Relaxed structures from a DFT study of the etch step (*NH)(*O)2SiF + H2O(g) → (*NH)(*O)SiF(OH) + *OH (H2O breaking the Si-O back bond; NH in place of one of the site's O neighbours) on α-cristobalite SiO2(101) with 4.9 single silanols per nm²

They can include metastable forms, forms that only their symmetry keeps from distorting, and reference structures, such as a clean host or a free molecule. Many lattices were held, and may come from another functional. Learned potentials proposed many of the starting structures, and made any amorphous part.

A slab (1 F, 18 H, 1 N, 63 O and 32 Si atoms), relaxed in r2SCAN+rVV10 with the first 40 atoms held:
115
Lattice="12.8567 0 0 -2.0524 12.6918 0 0 0 25" pbc="T T F"
H 7.08 2.814 6
H 3.353 5.987 6
H -0.375 9.16 6
H 8.755 12.333 6
H 1.73 0.184 6.474
H 10.859 3.357 6.474
H 7.132 6.53 6.474
H 3.405 9.703 6.474
O 5.86 1.102 7.332
O 2.133 4.275 7.332
O 11.262 7.448 7.332
O 7.535 10.621 7.332
Si 6.589 2.542 7.355
Si 2.862 5.715 7.355
Si -0.866 8.888 7.355
Si 8.264 12.061 7.355
Si 2.254 0.295 7.843
O 9.267 0.518 7.774
Si 11.383 3.467 7.843
O 5.539 3.691 7.774
Si 7.656 6.64 7.843
O 1.812 6.864 7.774
Si 3.929 9.813 7.843
O 10.941 10.037 7.774
O 0 2.816 7.898
O 9.129 5.989 7.898
O 5.402 9.162 7.898
O 1.675 12.335 7.898
Si 5.232 0.017 8.345
O 2.383 1.84 8.29
Si 1.505 3.19 8.345
O 11.512 5.013 8.29
Si 10.634 6.363 8.345
O 7.785 8.186 8.29
Si 6.907 9.536 8.345
O 4.058 11.358 8.29
O 7.806 2.577 8.414
O 4.078 5.75 8.414
O 0.351 8.923 8.414
O 9.481 12.096 8.414
Si 1.646 8.064 8.85
Si 10.785 11.241 8.85
Si 9.101 1.714 8.866
O 10.407 2.668 8.863
Si 5.378 4.891 8.856
O 6.68 5.847 8.865
O 2.956 9.023 8.879
O -0.769 12.196 8.864
O 5.244 0.671 9.816
O 1.555 3.861 9.806
O 10.642 7.01 9.824
O 6.918 10.14 9.84
O 1.414 7.489 10.339
O 8.889 1.138 10.365
O 5.179 4.317 10.355
O 10.633 10.673 10.352
O 0.076 2.193 11.169
Si 0.863 3.604 11.233
O 5.688 8.27 11.245
H 4.222 10.6 11.239
Si 4.643 0.455 11.29
O 9.15 5.424 11.283
Si 9.991 6.808 11.287
Si 6.298 9.779 11.285
O 2.038 11.622 11.37
O 3.456 1.514 11.596
O -0.155 4.807 11.561
O 9.022 8.053 11.633
O 5.07 10.785 11.665
Si 9.421 1.378 11.885
Si 5.67 4.409 11.897
Si 1.946 7.641 11.858
Si -1.711 10.932 11.869
O 3.423 6.993 11.97
O 10.904 0.752 12.086
O 9.594 2.974 12.132
O 7.16 3.82 12.07
O -0.223 10.336 12.091
O -1.592 12.503 12.217
O 5.825 0.758 12.333
Si 12.441 1.161 12.324
Si 4.957 7.336 12.348
O 2.108 9.196 12.277
O 2.017 3.596 12.368
Si 8.684 4.29 12.352
O 5.738 5.933 12.428
O 11.182 6.793 12.384
O 7.446 9.973 12.402
Si 1.327 10.607 12.437
Si 3.291 2.672 12.73
Si -0.379 5.898 12.74
O 4.631 3.568 12.803
O 0.922 6.867 12.84
Si 8.823 9.183 12.786
O 10.077 10.201 12.833
N 8.459 0.573 13.045
Si 6.843 0.42 13.532
H 9.075 0.039 13.655
O 5.086 8.165 13.745
H 4.742 10.921 13.678
O -0.201 1.871 13.779
O 8.807 4.876 13.859
O 1.5 11.214 13.931
H 0.693 1.794 14.147
O -0.712 5.144 14.14
O 2.887 2.027 14.169
H -0.438 4.222 14.224
H 9.697 5.023 14.204
H 2.418 11.287 14.244
O 4.451 11.668 14.224
O 8.727 8.544 14.267
H 8.074 7.853 14.415
H 4.654 7.822 14.531
H 3.457 1.36 14.563
F 6.464 1.445 14.684

A slab (1 F, 18 H, 1 N, 63 O and 32 Si atoms), relaxed in r2SCAN+rVV10 with the first 40 atoms held:
115
Lattice="12.8567 0 0 -2.0524 12.6918 0 0 0 25" pbc="T T F"
H 7.08 2.814 6
H 3.353 5.987 6
H -0.375 9.16 6
H 8.755 12.333 6
H 1.73 0.184 6.474
H 10.859 3.357 6.474
H 7.132 6.53 6.474
H 3.405 9.703 6.474
O 5.86 1.102 7.332
O 2.133 4.275 7.332
O 11.262 7.448 7.332
O 7.535 10.621 7.332
Si 6.589 2.542 7.355
Si 2.862 5.715 7.355
Si -0.866 8.888 7.355
Si 8.264 12.061 7.355
Si 2.254 0.294 7.843
O 9.266 0.518 7.774
Si 11.383 3.467 7.843
O 5.539 3.691 7.774
Si 7.656 6.64 7.843
O 1.812 6.864 7.774
Si 3.929 9.813 7.843
O 10.942 10.037 7.774
O 0 2.816 7.898
O 9.129 5.989 7.898
O 5.402 9.162 7.898
O 1.675 12.335 7.898
Si 5.232 0.017 8.345
O 2.383 1.84 8.29
Si 1.505 3.19 8.345
O 11.512 5.013 8.29
Si 10.634 6.363 8.345
O 7.785 8.186 8.29
Si 6.907 9.536 8.345
O 4.058 11.358 8.29
O 7.806 2.577 8.414
O 4.078 5.75 8.414
O 0.351 8.923 8.414
O 9.48 12.096 8.414
Si 1.651 8.066 8.847
Si 9.101 1.714 8.866
O 10.408 2.668 8.864
Si 5.382 4.893 8.852
O 6.682 5.849 8.864
O 2.953 9.021 8.869
Si 10.782 11.24 8.85
O -0.77 12.194 8.869
O 5.211 0.668 9.818
O 1.54 3.845 9.819
O 10.669 7.02 9.817
O 6.917 10.188 9.818
O 1.441 7.479 10.338
O 8.892 1.155 10.374
O 5.212 4.314 10.352
O 10.611 10.666 10.353
O 0.048 2.206 11.22
Si 0.838 3.619 11.246
O 9.138 5.447 11.246
O 5.675 8.353 11.227
Si 4.593 0.55 11.291
Si 9.987 6.825 11.26
Si 6.256 9.873 11.255
O 3.446 1.673 11.536
O 5.061 10.915 11.538
O 1.901 11.772 11.502
O -0.177 4.835 11.551
O 9.017 8.07 11.581
Si 9.405 1.416 11.894
Si 5.695 4.486 11.89
Si 1.963 7.676 11.856
Si -1.762 10.912 11.878
O 3.445 7.069 12.029
O 10.871 0.763 12.132
O 9.603 3.012 12.12
O 7.169 3.869 12.137
O -0.28 10.309 12.129
O 2.064 9.24 12.246
O -1.638 12.483 12.229
O 5.77 0.912 12.328
Si 8.705 4.332 12.346
O 5.802 6.023 12.343
Si 12.415 1.154 12.356
O 1.969 3.642 12.408
O 11.155 6.818 12.388
Si 4.99 7.416 12.358
O 7.429 10.025 12.377
Si 1.272 10.627 12.441
H 4.774 10.95 12.47
Si 3.303 2.782 12.718
Si -0.384 5.938 12.721
Si 8.754 9.172 12.739
O 4.615 3.712 12.811
O 0.914 6.904 12.825
O 10.036 10.165 12.85
N 8.413 0.676 13.075
Si 6.787 0.569 13.518
H 8.984 0.039 13.625
O -0.211 1.822 13.828
O 8.936 4.956 13.834
O 5.061 8.137 13.81
O 1.527 11.174 13.971
O -0.736 5.202 14.133
O 4.468 11.748 14.082
H 0.685 1.747 14.184
O 3.012 2.086 14.163
H 9.851 4.934 14.152
H 5.94 8.311 14.171
O 8.421 8.447 14.158
H -0.332 4.341 14.296
H 8.775 7.564 14.308
H 3.552 11.524 14.312
F 6.394 1.581 14.686
H 3.776 1.862 14.704
H 1.132 10.664 14.683
